Relaxed structures: β-Ga2O3/β-AlIn0.5Ga0.5O3 on β-Al0.75Ga1.25O3(010)

Each layer is strained to the substrate's lattice, and an alloy is one ordered cell. In a superlattice, the layers' middles were held while the interfaces relaxed.

A superlattice of the two layers (Al14Ga35In7O84), relaxed in r2SCAN:
140
Lattice="5.738 0 0 -2.9034 11.7321 0 0 0 21.6689" pbc="T T T"
O 0.038 5.834 0.02
O 2.791 6.023 0.019
Al 4.289 0.981 0.079
O 0.123 1.792 0.102
O 2.706 1.821 0.084
O 0.144 9.778 0.063
O 2.65 9.881 0.104
Ga -1.462 10.697 0.072
O -1.317 7.912 1.413
Ga 0.037 4.795 1.545
Ga 2.849 7.048 1.525
O 1.329 8.061 1.507
O 4.274 0.078 1.594
Al 1.291 1.738 1.618
O 1.472 3.655 1.559
O 4.281 3.812 1.561
Al 1.51 9.979 1.614
O -1.449 11.652 1.638
Al 4.287 0.98 3.134
O 0.149 1.74 3.146
O 2.687 1.798 3.131
In 2.92 3.945 3.116
O 0.098 5.709 3.146
O 2.84 6.074 3.105
In -0.094 7.805 3.095
O 0.144 9.938 3.122
O 2.68 9.959 3.134
Al -1.466 10.743 3.15
O 4.289 0.126 4.69
Al 1.268 1.682 4.69
O 1.45 3.602 4.69
O 4.249 3.761 4.69
Ga 0.009 4.727 4.69
Ga 2.826 7.005 4.69
O -1.414 7.971 4.69
O 1.384 8.13 4.69
Al 1.566 10.05 4.69
O -1.454 11.606 4.69
Al 4.291 0.967 6.253
O 0.157 1.723 6.253
O 2.682 1.766 6.253
In 2.908 3.896 6.253
O 0.055 5.706 6.253
O 2.78 6.026 6.253
In -0.073 7.836 6.253
O 0.153 9.966 6.253
O 2.678 10.009 6.253
Al -1.457 10.766 6.253
O 4.28 0.098 7.806
Al 1.291 1.708 7.792
O 1.475 3.62 7.825
O 4.24 3.77 7.826
Ga 0.016 4.713 7.809
Ga 2.824 7.021 7.81
O -1.41 7.986 7.83
O 1.36 8.115 7.826
Al 1.555 10.016 7.798
O -1.456 11.613 7.817
Al 4.283 0.976 9.336
O 0.116 1.795 9.304
O 2.703 1.822 9.326
Al -1.469 10.72 9.342
In 2.947 3.959 9.429
O 0.03 5.669 9.378
O 2.8 6.071 9.38
In -0.108 7.773 9.43
O 0.136 9.909 9.39
O 2.675 9.942 9.359
O 4.273 0.068 10.862
Ga 1.279 1.778 10.88
Al 1.506 9.96 10.877
O -1.44 11.628 10.861
O 1.519 3.756 11.02
Ga -0.004 4.782 10.997
Ga 2.826 6.974 10.995
O 1.328 8.032 11.006
O 4.195 3.85 11.097
O -1.356 7.879 11.096
Ga 4.281 1.018 12.436
O 0.135 9.764 12.432
O 2.637 9.882 12.394
Ga -1.47 10.681 12.433
O 0.148 1.874 12.453
O 2.707 1.98 12.483
Ga 2.934 3.944 12.534
O 0.043 5.863 12.478
O 2.793 5.885 12.473
Ga -0.094 7.799 12.528
O 4.257 0.054 14.005
Ga 1.323 1.836 13.994
O 1.554 3.828 14.011
O 4.148 3.924 14.03
Ga -0.008 4.823 14.003
Ga 2.849 6.912 14.003
O -1.313 7.829 14.026
O 1.284 7.912 14.003
Ga 1.517 9.893 13.984
O -1.439 11.662 13.995
Ga 4.296 1.054 15.54
O 0.145 1.949 15.54
O 2.72 2.025 15.54
Ga 2.954 3.995 15.54
O 0.021 5.823 15.54
O 2.813 5.909 15.54
Ga -0.119 7.737 15.54
O 0.114 9.707 15.54
O 2.69 9.783 15.54
Ga -1.461 10.678 15.54
O 4.265 0.043 17.072
Ga 1.332 1.871 17.072
O 1.566 3.841 17.072
O 4.142 3.917 17.072
Ga -0.01 4.812 17.072
Ga 2.844 6.92 17.072
O -1.307 7.815 17.072
O 1.269 7.891 17.072
Ga 1.502 9.861 17.072
O -1.43 11.689 17.072
Ga 4.279 1.038 18.627
O 0.148 1.889 18.61
O 2.709 2.007 18.606
Ga 2.943 3.974 18.566
O 0.052 5.864 18.584
O 2.818 5.917 18.621
Ga -0.107 7.775 18.588
O 0.122 9.729 18.607
O 2.678 9.795 18.629
Ga -1.466 10.68 18.606
O 4.23 3.884 19.988
O 1.511 3.781 20.067
Ga 0.012 4.86 20.108
Ga 2.86 6.98 20.124
O -1.283 7.85 20.121
O 4.271 0.094 20.212
Ga 1.269 1.799 20.184
O 1.28 7.942 20.152
Ga 1.516 9.924 20.188
O -1.437 11.643 20.159
In 2.968 3.942 21.639
Ga -0.077 7.804 21.632
